Relaxed point defects in Ag3PS4 (Pmn21)

Each is one defect in a periodic cell, named by the atoms that it adds and removes. Nearby atoms may have rearranged, and its site needn't be the most stable one. Unless it was free, the lattice is the bulk crystal's, which may come from another functional.

One interstitial Na atom (Ag18NaP6S24, charge +1), loosely relaxed in r2SCAN:
49
Lattice="0 6.9021 -6.5184 7.6401 0 -6.5184 -7.6401 -6.9021 -6.5184" pbc="T T T"
Ag 1.807 2.046 -16.604
P 0.015 -1.375 -16.447
S -1.68 -2.335 -15.706
S 0.053 0.516 -15.69
Na 0.092 -3.812 -13.979
Ag 5.305 4.861 -13.473
Ag 2.489 -1.892 -13.37
Ag -2.232 -1.868 -13.243
P 3.883 1.423 -13.179
P -3.748 1.454 -13.17
Ag 0.098 0.858 -13.068
S -1.958 2.343 -12.661
S 2.152 2.374 -12.577
S -2.208 -4.487 -12.509
S -3.875 -0.362 -12.204
S 4.017 -0.389 -12.227
S 0.087 -1.446 -12.009
Ag -1.622 2.053 -10.193
Ag -1.696 -4.859 -10.052
Ag 1.665 2.017 -10.15
Ag 5.901 2.104 -10.129
P 0.013 -1.382 -9.946
Ag 3.744 -1.024 -9.579
Ag -3.815 -1.051 -9.469
Ag 3.731 5.837 -9.536
S -1.731 4.526 -9.371
S -1.677 -2.393 -9.337
S 1.606 4.501 -9.256
S -5.96 -2.41 -9.226
S 1.659 -2.404 -9.241
S -0.019 0.486 -9.107
S -3.809 -5.555 -8.705
S -3.73 1.369 -8.706
S 3.788 1.386 -8.711
Ag -2.103 -2.054 -6.862
Ag 2.293 4.934 -6.866
Ag 2.188 -2.037 -6.792
P 3.741 1.408 -6.67
Ag 6.853 0.375 -6.577
Ag -0.059 1.015 -6.472
S -5.324 -4.341 -5.957
S 2.072 2.421 -6.042
S -2.102 2.495 -6.049
S 3.815 -0.441 -5.755
S 0.036 -1.322 -5.461
S 0.055 5.295 -5.434
Ag 1.742 1.978 -3.6
P -0.038 -1.356 -3.426
S -0.066 0.535 -2.557

One interstitial Na atom (Ag18NaP6S24, charge -1), loosely relaxed in r2SCAN:
49
Lattice="0 6.9021 -6.5184 7.6401 0 -6.5184 -7.6401 -6.9021 -6.5184" pbc="T T T"
P -0.302 -1.425 -16.314
S 0.019 0.473 -15.541
Ag -2.254 -1.994 -13.364
P -3.755 1.248 -13.334
P 3.836 1.601 -13.275
Ag 5.776 4.981 -13.346
Ag 2.094 -2.192 -13.105
Ag 0.121 -6.208 -13.033
Ag -0.047 1.206 -12.881
S -2.005 -4.646 -12.807
S 3.797 -0.38 -12.647
S -2.202 2.518 -12.648
S 2.145 2.517 -12.501
S 0.004 -1.208 -11.946
S -3.752 -1.131 -11.612
Ag -1.475 -4.954 -10.417
Ag -1.685 2.028 -10.286
Ag 4.205 -0.674 -10.152
Ag 1.629 -4.495 -10.13
Ag -3.61 -2.985 -10.103
Ag 5.848 2.227 -10.068
Ag 1.544 2.16 -10.045
Ag 3.507 6.438 -9.99
P 0.237 -1.278 -9.927
S 2.1 -2.004 -9.441
Na -4.966 -0.525 -9.322
S -1.655 4.61 -9.302
S 1.698 4.704 -9.283
S 5.46 4.811 -9.328
S -0.961 -2.678 -9.049
S -0.114 0.556 -9.032
S -3.742 -5.117 -8.922
S -6.643 -2.696 -8.876
S 3.741 1.458 -8.847
S -3.812 1.85 -8.762
Ag -2.292 -1.992 -7.071
Ag 1.917 -1.988 -6.931
Ag 2.426 5.122 -6.949
P 3.856 1.346 -6.808
Ag 0.069 1.063 -6.403
S 2.202 2.417 -6.19
S -5.506 -4.657 -6.092
S 3.82 -0.54 -6.031
S -2.086 2.474 -6.034
S -0.093 -1.307 -5.477
S 0.101 5.368 -5.291
Ag 1.685 2.078 -3.786
P -0.016 -1.254 -3.428
S -0.031 0.632 -2.62

One interstitial Na atom (Ag18NaP6S24, atomic moments summing to 0.7 μB), loosely relaxed in r2SCAN:
49
Lattice="0 6.9021 -6.5184 7.6401 0 -6.5184 -7.6401 -6.9021 -6.5184" pbc="T T T"
Ag 1.626 2.116 -16.64
P -0.08 -1.369 -16.384
S -1.892 -2.169 -15.805
S 0.067 0.499 -15.527
Ag 5.648 4.923 -13.372
Ag -2.212 -2.017 -13.33
Ag 1.928 -2.155 -13.19
P -3.805 1.321 -13.23
P 3.807 1.573 -13.23
Ag 0.091 -6.093 -13.007
Ag -0.016 1.286 -12.807
S -2.066 -4.618 -12.744
S 3.76 -0.419 -12.667
S -2.207 2.468 -12.518
S 2.143 2.526 -12.464
S 5.501 2.475 -12.483
S -0.081 -1.157 -11.98
S -3.806 -0.645 -11.983
Ag -3.731 -3.066 -10.907
Ag -1.513 -4.96 -10.284
Ag 3.845 -0.953 -10.126
Ag -1.607 2.128 -10.115
Ag 1.568 2.147 -10.014
Ag 5.867 2.243 -9.999
P -0.003 -1.276 -9.945
Ag 3.689 6.301 -9.806
S 1.734 -2.253 -9.403
S -1.579 -2.407 -9.271
S 1.684 4.688 -9.317
Na -4.061 -0.696 -9.177
S -6.19 -2.527 -9.143
S -0.068 0.551 -8.987
S -3.719 -5.166 -8.878
S 3.768 1.306 -8.851
S -3.815 1.905 -8.715
Ag 2.256 5.093 -6.953
Ag 2.004 -2.004 -6.947
Ag -2.048 -2.038 -6.8
P 3.839 1.297 -6.816
Ag -0.009 1.179 -6.345
S 2.205 2.429 -6.185
S -5.538 -4.597 -6.055
S 3.8 -0.537 -5.936
S -0.004 -1.225 -5.476
S 0.056 5.433 -5.393
Ag 1.756 1.959 -3.744
P -0.028 -1.231 -3.428
S -1.699 -2.25 -2.81
S -0.036 0.642 -2.592

One interstitial Cl atom (Ag18ClP6S24, charge -1), loosely relaxed in r2SCAN:
49
Lattice="0 6.9021 -6.5184 7.6401 0 -6.5184 -7.6401 -6.9021 -6.5184" pbc="T T T"
S -0.014 -1.024 -18.53
Ag 1.935 1.825 -16.674
P -0.062 -1.286 -16.476
S 0.034 0.613 -15.642
S 3.83 2.629 -15.2
Ag -1.988 -1.893 -13.534
P 3.763 1.602 -13.437
P -3.837 1.418 -13.282
Ag -0.13 0.76 -13.089
Ag -0.086 -5.545 -13.017
Ag 2.37 -1.941 -12.768
S -2.113 2.362 -12.624
S -2.204 -4.326 -12.508
S -3.835 -0.482 -12.497
S 2.057 2.089 -12.389
S 5.371 2.195 -12.293
S -0.03 -1.488 -11.919
Cl 3.769 -0.931 -10.655
Ag 4.013 6.25 -10.279
Ag -1.906 1.815 -10.205
Ag -1.767 -4.912 -10.116
Ag -4.093 -0.816 -10.05
Ag 1.94 1.016 -10.048
Ag 5.435 1.048 -10.008
P -0.333 -1.532 -9.861
S 5.86 4.671 -9.463
S 2.053 4.804 -9.482
S -2.089 -2.411 -9.379
S -1.162 4.288 -9.273
S -6.108 -2.303 -9.24
S 1.179 -2.652 -9.141
S -0.239 0.387 -9.074
S -3.929 -5.437 -8.779
S 3.68 2.189 -8.692
Ag 3.922 -1.763 -8.2
S -3.808 -0.346 -7.502
Ag 1.932 4.958 -6.986
P 3.754 1.661 -6.756
Ag -1.123 4.148 -6.821
Ag 1.189 -2.633 -6.697
Ag -2.059 -2.045 -6.623
Ag 0.054 1.371 -6.569
S 3.724 -0.313 -6.252
S -5.471 -4.442 -6.038
S 2.119 2.611 -5.894
S -0.044 -0.998 -5.424
Ag 1.496 2.175 -3.503
P 0.25 -1.305 -3.386
S -0.052 0.54 -2.497

One interstitial Cl atom (Ag18ClP6S24, charge +1), loosely relaxed in r2SCAN:
49
Lattice="0 6.9021 -6.5184 7.6401 0 -6.5184 -7.6401 -6.9021 -6.5184" pbc="T T T"
Ag 1.747 1.663 -16.789
P -0.06 -1.376 -16.464
S -0.12 0.495 -15.623
Ag 5.69 5.003 -13.462
Ag -2.123 -2.051 -13.449
Ag 2.231 -2.062 -13.279
P 3.831 1.401 -13.287
P -3.827 1.367 -13.25
Ag -0.04 -5.986 -12.99
Ag -0.111 0.931 -13.012
S -2.088 -4.498 -12.635
S 2.072 2.294 -12.637
S -2.147 2.395 -12.607
S -3.781 -0.494 -12.397
S 3.922 -0.455 -12.427
S -0.007 -1.404 -11.999
Ag -1.832 -4.922 -10.191
Ag 1.561 1.911 -10.191
Ag -1.568 2.034 -10.179
Ag 6.161 2.125 -10.237
P -0.366 -1.37 -10.011
Ag 4.687 -0.342 -9.962
Ag 3.835 5.979 -9.869
Ag -4.152 -0.818 -9.814
S -2.079 -2.329 -9.464
S 1.76 4.511 -9.454
Cl 2.72 -2.091 -9.449
S -1.572 4.52 -9.37
S 5.878 4.527 -9.382
S -6.053 -2.37 -9.195
S 0.822 -2.813 -9.039
S -0.077 0.393 -9.039
S -3.885 -5.525 -8.771
S -3.777 1.47 -8.81
S 3.769 1.645 -8.8
Ag 2.235 4.897 -7.017
Ag -2.152 -2.118 -6.937
P 3.836 1.449 -6.76
Ag 2.228 -2.17 -6.38
Ag -0.001 1.224 -6.262
S -5.521 -4.547 -6.069
S -2.197 2.506 -6.119
S 2.189 2.481 -6.056
S 3.921 -0.435 -5.965
S -0.017 -1.244 -5.559
S 0.104 5.481 -5.471
Ag 1.642 2.118 -3.636
P 0.088 -1.355 -3.514
S 0.033 0.5 -2.585

One interstitial Cl atom (Ag18ClP6S24, atomic moments summing to 0.8 μB), loosely relaxed in r2SCAN:
49
Lattice="0 6.9021 -6.5184 7.6401 0 -6.5184 -7.6401 -6.9021 -6.5184" pbc="T T T"
Ag 1.628 1.99 -16.903
P 0.067 -1.399 -16.457
S -1.569 -2.476 -15.81
S 0 0.499 -15.676
Ag -2.087 -2.097 -13.399
Ag 5.497 5.057 -13.354
Ag 2.113 -1.924 -13.263
P -3.834 1.245 -13.34
P 3.815 1.531 -13.324
Ag -0.135 -6.162 -13.077
Ag 0.183 0.76 -13.075
S -2.026 2.132 -12.767
S -2.089 -4.555 -12.579
S 2.093 2.445 -12.608
S -3.793 -0.586 -12.408
S 3.85 -0.256 -12.417
S -0.04 -1.468 -11.854
Ag -1.656 2.043 -10.259
Ag 5.988 1.951 -10.263
Ag -1.676 -4.681 -10.066
Ag 1.776 1.976 -10.148
P -0.162 -1.352 -9.798
Ag -3.992 -0.751 -9.79
Ag 4.028 5.802 -9.678
S 1.892 4.538 -9.455
S -5.895 -2.358 -9.216
S -1.956 -2.213 -9.213
Ag 3.681 -1.198 -9.165
S -1.293 4.382 -9.05
S 1.282 -2.566 -9.016
S -0.021 0.548 -9.048
S -3.772 -5.636 -8.866
S -3.846 1.591 -8.842
S 3.882 1.249 -8.74
Ag 2.186 4.828 -6.996
Ag 2.091 -1.939 -6.733
P 3.838 1.382 -6.691
Ag -2.314 -2.257 -6.631
Ag -0.07 1.033 -6.4
S -5.592 -4.728 -6.326
S 2.148 2.399 -6.095
S -2.164 2.549 -6.119
S 3.806 -0.448 -5.755
S 0.095 5.385 -5.459
S -0.1 -1.358 -5.445
Cl -3.844 -2.796 -4.525
Ag 1.761 2.09 -3.619
P 0.127 -1.379 -3.402
S 0.058 0.519 -2.611

One interstitial F atom (Ag18FP6S24, charge -1), loosely relaxed in r2SCAN:
49
Lattice="0 6.9021 -6.5184 7.6401 0 -6.5184 -7.6401 -6.9021 -6.5184" pbc="T T T"
Ag 1.634 1.993 -16.797
P -0.008 -1.365 -16.551
S -0.07 0.494 -15.693
Ag -2.291 -2.006 -13.484
Ag 2.064 -1.799 -13.461
Ag 5.455 4.824 -13.368
P 3.847 1.31 -13.259
P -3.778 1.428 -13.281
Ag 0.083 0.848 -13.023
Ag 0.077 -5.787 -12.869
S -2.139 -4.497 -12.693
S -2.049 2.402 -12.725
S 2.177 2.278 -12.497
S -3.804 -0.397 -12.341
S -0.108 -1.542 -12.132
F 1.735 -0.462 -10.586
Ag -1.679 2.004 -10.31
Ag -1.575 -4.683 -10.183
P 0.264 -1.247 -10.072
Ag 5.852 1.93 -10.134
Ag 1.557 2.083 -9.916
Ag -3.792 -0.999 -9.642
S -1.651 -2.28 -9.524
Ag 3.838 5.846 -9.518
S -5.957 -2.355 -9.389
S 5.979 4.466 -9.398
Ag 3.684 -1.494 -9.265
S -1.635 4.458 -9.304
S 1.688 4.542 -9.279
S 1.422 -2.642 -9.013
S -0.23 0.501 -9.015
S -3.773 -5.514 -8.81
S -3.854 1.438 -8.79
S 3.778 1.129 -8.747
Ag -1.994 -1.982 -7.118
Ag 2.222 4.87 -6.813
P 3.848 1.315 -6.722
Ag 2.317 -2.138 -6.642
Ag 0.004 0.96 -6.419
S -5.423 -4.381 -6.135
S -2.124 2.359 -6.078
S 2.166 2.355 -6.084
S -3.641 -0.543 -5.928
S 3.912 -0.469 -5.703
S 0.006 5.562 -5.566
S 0.053 -1.408 -5.474
Ag 1.701 2.012 -3.61
P -0.006 -1.361 -3.434
S -0.013 0.493 -2.553

One interstitial F atom (Ag18FP6S24, charge +1), loosely relaxed in r2SCAN:
49
Lattice="0 6.9021 -6.5184 7.6401 0 -6.5184 -7.6401 -6.9021 -6.5184" pbc="T T T"
Ag 2.103 1.724 -16.889
P -0.139 -1.725 -16.534
F -0.208 -0.239 -16.01
Ag 5.481 4.675 -13.383
Ag -2.095 -2.224 -13.349
P -3.806 1.3 -13.256
Ag 1.876 -2.167 -13.161
P 3.862 1.299 -13.201
Ag -0.05 -6.234 -12.99
Ag 0.016 1.377 -12.822
S -2.027 -4.664 -12.553
S -2.291 2.455 -12.5
S 2.319 2.483 -12.521
S -3.756 -0.557 -12.377
S 3.714 -0.59 -12.401
S -0.149 -1.104 -11.973
Ag 1.624 1.98 -10.227
Ag -1.935 -4.46 -10.1
Ag 5.922 1.874 -10.112
Ag -1.517 2.024 -10.131
P -0.369 -1.219 -9.932
Ag -4.382 -0.836 -9.873
Ag 4.31 -0.645 -9.948
Ag 3.668 5.765 -9.817
S -2.125 -1.976 -9.314
S 5.794 4.352 -9.34
S -1.705 4.482 -9.319
S -6.108 -2.505 -9.175
S 1.184 -2.548 -9.168
S 1.634 4.404 -9.245
S 0.094 0.524 -8.978
S 0.276 -4.376 -8.889
S -3.62 -5.738 -8.775
S -3.668 1.337 -8.723
S 3.747 1.401 -8.697
Ag 2.208 -1.988 -6.978
Ag -2.051 -2.014 -6.807
Ag 2.28 4.758 -6.847
P 3.881 1.301 -6.66
Ag 0.121 0.899 -6.331
S -5.608 -4.704 -6.228
S -2.041 2.209 -6.054
S 2.226 2.319 -5.96
S 3.89 -0.588 -5.858
S 0.057 -1.493 -5.459
S 0.01 5.228 -5.499
Ag 1.892 1.847 -3.532
P 0.008 -1.445 -3.412
S 0.03 0.43 -2.57

One interstitial F atom (Ag18FP6S24, charge +3), loosely relaxed in r2SCAN:
49
Lattice="0 6.9021 -6.5184 7.6401 0 -6.5184 -7.6401 -6.9021 -6.5184" pbc="T T T"
P -0.065 -1.712 -16.564
Ag 1.682 2.332 -16.527
F -0.087 -0.208 -16.096
Ag 5.5 4.86 -13.45
Ag -1.921 -2.397 -13.328
P 3.838 1.194 -13.257
Ag 1.92 -2.256 -13.223
P -3.86 1.225 -13.184
Ag -0.045 -6.223 -12.946
Ag -0.033 1.32 -12.887
S -3.704 -0.674 -12.46
S 2.247 2.311 -12.467
S -2.046 -4.748 -12.361
S -2.313 2.379 -12.425
S -0.042 -1.044 -12.104
Ag 6.001 1.874 -10.279
P 0.023 -1.111 -10.052
Ag 1.814 1.972 -10.057
Ag -4.175 -0.92 -9.996
Ag 4.107 -0.581 -9.99
Ag -1.809 2.044 -10.015
Ag -1.62 -4.599 -9.898
Ag 3.75 5.887 -9.838
S -1.752 -2.067 -9.494
S 1.831 -1.998 -9.54
S -1.759 4.54 -9.369
S 5.859 4.382 -9.341
S 1.653 4.476 -9.334
S -6.021 -2.501 -9.224
S -0.021 0.665 -9.038
S -3.936 1.301 -8.785
S -3.739 -5.598 -8.71
S 3.913 1.513 -8.628
S 0.067 -4.138 -8.236
Ag -1.927 -2.176 -6.968
Ag 2.022 -2.167 -6.987
Ag 2.225 4.761 -6.944
P 3.848 1.267 -6.586
Ag 0.071 1.072 -6.221
S -2.177 2.302 -6.146
S -5.604 -4.75 -5.97
S -3.788 -0.698 -6
S 3.747 -0.642 -5.889
S 2.236 2.369 -5.938
S 0.013 -1.367 -5.499
S 0.018 5.186 -5.537
Ag 1.719 1.835 -3.559
P -0.027 -1.421 -3.448
S -0.044 0.44 -2.525

One interstitial F atom (Ag18FP6S24, atomic moments summing to 0.8 μB), loosely relaxed in r2SCAN:
49
Lattice="0 6.9021 -6.5184 7.6401 0 -6.5184 -7.6401 -6.9021 -6.5184" pbc="T T T"
Ag 1.636 1.973 -16.783
P -0.02 -1.365 -16.557
S -0.087 0.496 -15.694
Ag -2.285 -2.022 -13.521
Ag 2.059 -1.803 -13.458
P 3.843 1.318 -13.273
P -3.763 1.439 -13.286
Ag 5.449 4.82 -13.342
Ag 0.083 0.826 -13.071
Ag 0.072 -5.787 -12.873
S -2.14 -4.483 -12.667
S -2.017 2.408 -12.745
S 2.165 2.262 -12.505
S -3.752 -0.395 -12.352
S -0.111 -1.56 -12.115
F 1.735 -0.442 -10.603
Ag -1.674 2.05 -10.296
Ag -1.612 -4.662 -10.169
P 0.293 -1.238 -10.07
Ag 5.849 1.917 -10.145
Ag 1.568 2.077 -9.903
Ag -3.842 -0.985 -9.701
S -1.664 -2.252 -9.56
Ag 3.817 5.856 -9.519
S -5.981 -2.366 -9.373
S 5.959 4.465 -9.43
S -1.645 4.452 -9.28
S 1.681 4.536 -9.262
Ag 3.684 -1.467 -9.218
S 1.416 -2.641 -9.011
S -0.24 0.489 -9.01
S -3.774 -5.499 -8.814
S -3.842 1.434 -8.805
S 3.781 1.15 -8.733
Ag -1.916 -1.996 -7.128
Ag 2.231 4.891 -6.799
P 3.836 1.324 -6.703
Ag 2.339 -2.154 -6.616
Ag 0.011 0.936 -6.403
S -5.408 -4.393 -6.121
S -2.121 2.345 -6.09
S 2.157 2.364 -6.078
S -3.642 -0.558 -5.974
S 3.911 -0.46 -5.692
S 0.013 5.566 -5.569
S 0.067 -1.432 -5.457
Ag 1.688 1.998 -3.612
P -0.013 -1.372 -3.413
S -0.024 0.486 -2.548

One interstitial F atom (Ag18FP6S24, charge +2, atomic moments summing to 0.8 μB), relaxed in r2SCAN:
49
Lattice="0 6.9021 -6.5184 7.6401 0 -6.5184 -7.6401 -6.9021 -6.5184" pbc="T T T"
Ag 2.217 1.662 -16.937
P -0.128 -1.715 -16.533
F -0.189 -0.221 -16.005
Ag -2.134 -2.239 -13.364
Ag 5.519 4.704 -13.39
P -3.801 1.293 -13.285
Ag 1.87 -2.151 -13.172
P 3.831 1.294 -13.174
Ag -0.075 -6.23 -13.012
Ag 0.005 1.384 -12.812
S -2.032 -4.654 -12.53
S -2.264 2.442 -12.539
S 2.255 2.464 -12.537
S -3.756 -0.553 -12.385
S 3.684 -0.581 -12.362
S -0.179 -1.127 -11.977
Ag 1.614 1.964 -10.202
Ag -1.882 -4.489 -10.071
Ag 5.964 1.879 -10.135
Ag -1.553 2.031 -10.123
P -0.402 -1.214 -9.95
Ag -4.33 -0.897 -9.879
Ag 4.344 -0.612 -9.912
Ag 3.675 5.742 -9.815
S -2.116 -2.028 -9.294
S 1.638 4.392 -9.262
S 5.805 4.352 -9.348
S -1.71 4.479 -9.323
S -6.101 -2.505 -9.17
S 1.18 -2.514 -9.127
S 0.397 -4.371 -8.984
S 0.046 0.516 -8.972
S -3.635 -5.737 -8.799
S -3.678 1.315 -8.71
S 3.764 1.437 -8.694
Ag 2.186 -1.947 -6.9
Ag 2.282 4.75 -6.859
Ag -2.111 -2.004 -6.781
P 3.875 1.311 -6.655
Ag 0.098 0.924 -6.291
S -5.604 -4.696 -6.247
S -2.09 2.235 -6.059
S 2.217 2.324 -5.961
S 3.919 -0.575 -5.85
S 0.021 -1.488 -5.469
S 0.032 5.242 -5.497
Ag 1.863 1.855 -3.542
P 0.009 -1.455 -3.416
S 0.036 0.418 -2.57

One interstitial C atom (Ag18CP6S24, charge +2), loosely relaxed in r2SCAN:
49
Lattice="0 6.9021 -6.5184 7.6401 0 -6.5184 -7.6401 -6.9021 -6.5184" pbc="T T T"
P 0.251 -1.699 -16.753
Ag 1.731 2.05 -16.585
C -0.521 -0.447 -15.845
S -1.694 -1.712 -15.592
S -0.26 1.085 -15.305
Ag 5.384 4.778 -13.51
Ag 2.01 -2.145 -13.29
P 3.758 1.348 -13.235
Ag 0.036 -6.232 -13.056
Ag -2.18 -2.211 -13.069
P -3.895 1.401 -13.133
S -1.976 -4.651 -12.643
Ag -0.123 1.224 -12.634
S 2.128 2.439 -12.601
S 3.718 -0.52 -12.403
S -2.332 2.51 -12.426
S -3.832 -0.476 -12.293
S -0.044 -1.232 -11.966
Ag 5.84 1.538 -10.339
Ag -1.958 -4.506 -10.186
Ag 1.657 1.936 -10.211
Ag -1.614 2.002 -10.055
P 0.017 -1.288 -9.908
Ag 3.802 -0.94 -9.782
Ag -3.834 -0.973 -9.698
Ag 3.485 6.089 -9.738
S -1.719 4.515 -9.401
S -5.854 -2.586 -9.327
S 1.691 -2.335 -9.342
S 1.655 4.412 -9.342
S -1.68 -2.244 -9.212
S 0.036 0.539 -8.98
S -3.834 1.377 -8.763
S 3.841 1.41 -8.764
S -3.829 -5.473 -8.68
Ag 2.404 4.855 -7.019
Ag 2.211 -1.991 -6.922
Ag -2.076 -1.95 -6.757
P 3.895 1.326 -6.723
Ag 0.049 1.02 -6.325
S -2.164 2.346 -6.088
S 2.252 2.39 -6.088
S -5.672 -4.619 -6.034
S 3.908 -0.524 -5.828
S 0.088 5.155 -5.682
S 0.072 -1.406 -5.506
Ag 1.747 1.786 -3.752
P 0.001 -1.432 -3.466
S 0.032 0.433 -2.585

One interstitial C atom (Ag18CP6S24, charge +4), loosely relaxed in r2SCAN:
49
Lattice="0 6.9021 -6.5184 7.6401 0 -6.5184 -7.6401 -6.9021 -6.5184" pbc="T T T"
Ag 1.584 1.639 -16.92
P 0.003 -1.477 -16.526
S -0.051 0.374 -15.611
Ag -2.386 -2.075 -13.723
Ag 5.667 4.742 -13.32
Ag -0.103 1.165 -13.195
P -3.801 1.287 -13.236
P 3.573 1.571 -13.247
Ag -0.099 -5.959 -12.892
S -2.117 -4.421 -12.661
S 5.299 2.29 -12.508
S 1.93 2.534 -12.55
S -3.691 -0.576 -12.358
S -2.183 2.31 -12.445
S 3.448 -0.737 -12.023
S 0.399 -0.98 -11.897
C 1.999 -1.126 -11.237
Ag -1.694 -5.227 -10.375
Ag 6.018 1.959 -10.074
Ag -2.093 1.947 -10.017
Ag 1.515 2.111 -10.014
Ag -3.899 -1.142 -9.772
P -0.172 -1.09 -9.769
Ag 3.86 6.003 -9.809
S 1.947 -1.755 -9.634
S -1.61 -2.431 -9.473
S 5.926 4.43 -9.504
S -5.963 -2.548 -9.424
S 1.758 4.572 -9.392
Ag 4.583 -0.653 -9.303
S -1.585 4.347 -9.246
S -0.236 0.684 -8.875
S 3.686 1.511 -8.758
S -3.754 -5.469 -8.748
S -4.102 1.209 -8.696
Ag -4.976 -2.365 -7.209
Ag -1.571 -2.489 -7.02
Ag 2.177 4.898 -6.92
P 3.822 1.45 -6.704
Ag 0.043 1.294 -6.235
S -5.526 -4.627 -6.138
Ag 2.072 -1.817 -6.116
S 2.202 2.473 -5.966
S 4.038 -0.435 -5.903
S 0.082 5.452 -5.536
S -0.217 -1.138 -5.445
Ag 1.65 1.819 -3.596
P 0.008 -1.407 -3.385
S -0.051 0.424 -2.46

One interstitial C atom (Ag18CP6S24), loosely relaxed in r2SCAN:
49
Lattice="0 6.9021 -6.5184 7.6401 0 -6.5184 -7.6401 -6.9021 -6.5184" pbc="T T T"
Ag 1.453 2.075 -16.708
P -0.054 -1.42 -16.52
S -0.095 0.468 -15.655
Ag -2.116 -2.223 -13.477
Ag 2.068 -1.691 -13.529
Ag 5.612 4.817 -13.394
P -4.59 0.976 -13.267
Ag -0.883 0.513 -13.225
P 3.84 1.417 -13.239
Ag 0.541 -5.909 -12.96
S -1.946 -4.648 -12.636
S 2.145 2.35 -12.597
S 3.875 -0.433 -12.355
S -2.04 2.562 -12.428
S -3.71 -0.669 -12.322
S -0.01 -1.455 -11.918
Ag 1.783 2.027 -10.166
Ag 5.948 1.996 -10.163
Ag -1.704 -4.691 -10.127
P -0.13 -1.337 -9.879
Ag -1.657 2.185 -9.912
Ag 3.572 -1.112 -9.686
Ag -4.063 -0.914 -9.743
Ag 3.642 5.814 -9.689
S 5.878 4.502 -9.426
S -6.065 -2.476 -9.264
S -1.873 -2.264 -9.254
S 1.585 4.454 -9.177
S 1.43 -2.397 -9.054
S -0.003 0.559 -9.116
S -3.865 1.437 -8.772
S -3.764 -5.711 -8.651
S 3.861 1.275 -8.745
Ag -1.876 -1.805 -6.793
Ag 2.381 -2.105 -6.723
P 3.962 1.281 -6.699
Ag 2.279 4.629 -6.74
Ag 0.002 0.933 -6.501
S -2.076 2.384 -6.1
S 2.243 2.228 -6.021
C -3.728 -4.552 -5.912
S 4.016 -0.545 -5.776
S 0.081 5.5 -5.506
S 0.19 -1.357 -5.415
S -4.778 -3.473 -5.185
Ag 1.935 1.841 -3.599
P -0.004 -1.333 -3.379
S -1.758 -2.257 -2.823
S 0.008 0.54 -2.556

One interstitial C atom (Ag18CP6S24, charge -2), loosely relaxed in r2SCAN:
49
Lattice="0 6.9021 -6.5184 7.6401 0 -6.5184 -7.6401 -6.9021 -6.5184" pbc="T T T"
Ag 2.108 1.634 -16.728
P 0.094 -1.544 -16.476
S 0.069 0.389 -15.767
S -1.528 -2.506 -15.7
Ag -0.728 -0.252 -13.49
Ag 5.672 5.011 -13.456
P 3.925 1.345 -13.36
Ag 2.022 -1.713 -13.268
P -3.847 1.28 -13.32
Ag -0.137 -6.312 -13.087
S 2.249 2.384 -12.97
S -2.103 -4.741 -12.71
S -3.344 -0.631 -12.681
S 5.481 2.468 -12.52
S -0.153 -2.418 -12.338
Ag 1.324 0.767 -11.558
Ag -1.384 1.097 -11.088
P -0.003 -1.897 -10.376
Ag -1.74 -5.117 -10.26
C 0.056 -0.191 -10.175
Ag -3.63 -1.072 -10.116
Ag 5.778 1.988 -10.02
Ag 4.099 5.789 -9.847
S 1.634 -2.817 -9.566
S -1.715 -2.67 -9.44
S -1.629 4.603 -9.358
S -5.783 -2.375 -9.286
Ag 1.824 2.273 -9.269
S 1.833 4.69 -9.158
S -3.838 -5.677 -8.863
S -3.398 1.285 -8.893
S 3.837 0.875 -8.762
Ag -0.88 2.42 -8.543
S 0.266 0.242 -8.448
Ag 2.081 -1.523 -7.567
Ag -1.668 -1.264 -7.376
P 3.889 1.131 -6.729
Ag 2.406 4.787 -6.636
S -5.653 -4.924 -6.182
S -2.434 -4.33 -6.137
S 2.256 2.267 -6.08
S -3.624 -0.507 -5.975
S 3.744 -0.738 -5.878
Ag -0.038 1.14 -5.743
S 0.147 5.214 -5.488
S 0.193 -1.417 -5.419
Ag 1.755 2.089 -3.59
P 0.092 -1.368 -3.412
S 0.025 0.537 -2.625

One interstitial C atom (Ag18CP6S24, charge -1, atomic moments summing to 0.6 μB), loosely relaxed in r2SCAN:
49
Lattice="0 6.9021 -6.5184 7.6401 0 -6.5184 -7.6401 -6.9021 -6.5184" pbc="T T T"
Ag 1.391 2.018 -16.694
P -0.014 -1.412 -16.512
S -0.121 0.45 -15.614
Ag 2.027 -1.916 -13.503
Ag -2.038 -2.247 -13.446
P -4.593 1.017 -13.366
Ag 5.676 4.791 -13.382
Ag -0.979 0.518 -13.176
P 3.832 1.424 -13.206
Ag 0.558 -5.795 -12.935
S -1.928 -4.645 -12.573
S 2.152 2.376 -12.551
S -2.075 2.607 -12.502
S -3.724 -0.685 -12.438
S 3.824 -0.442 -12.394
S 0.019 -1.358 -11.872
Ag 6.007 1.967 -10.169
Ag 1.826 1.963 -10.132
Ag -1.697 2.16 -10.054
Ag -1.742 -4.624 -10.018
Ag -4.034 -0.718 -9.901
P -0.155 -1.282 -9.84
Ag 3.535 -1.183 -9.759
Ag 3.706 5.678 -9.651
S 5.952 4.454 -9.403
S -5.962 -2.405 -9.331
S -1.928 -2.169 -9.267
S 1.579 4.428 -9.179
S -0.044 0.618 -9.073
S 1.361 -2.377 -8.998
S -3.758 -5.79 -8.766
S 3.92 1.225 -8.734
S -3.883 1.516 -8.73
Ag -1.936 -1.831 -6.77
Ag 2.41 -2.083 -6.702
P 3.997 1.265 -6.688
Ag 2.23 4.595 -6.729
Ag -0.022 0.888 -6.485
S -2.06 2.371 -6.073
C -3.784 -4.57 -5.996
S 2.26 2.198 -6.041
S 4.069 -0.556 -5.761
S 0.104 5.572 -5.495
S 0.184 -1.379 -5.407
S -4.813 -3.507 -5.133
Ag 1.917 1.911 -3.607
P -0.001 -1.336 -3.373
S -1.749 -2.251 -2.807
S 0.051 0.533 -2.543
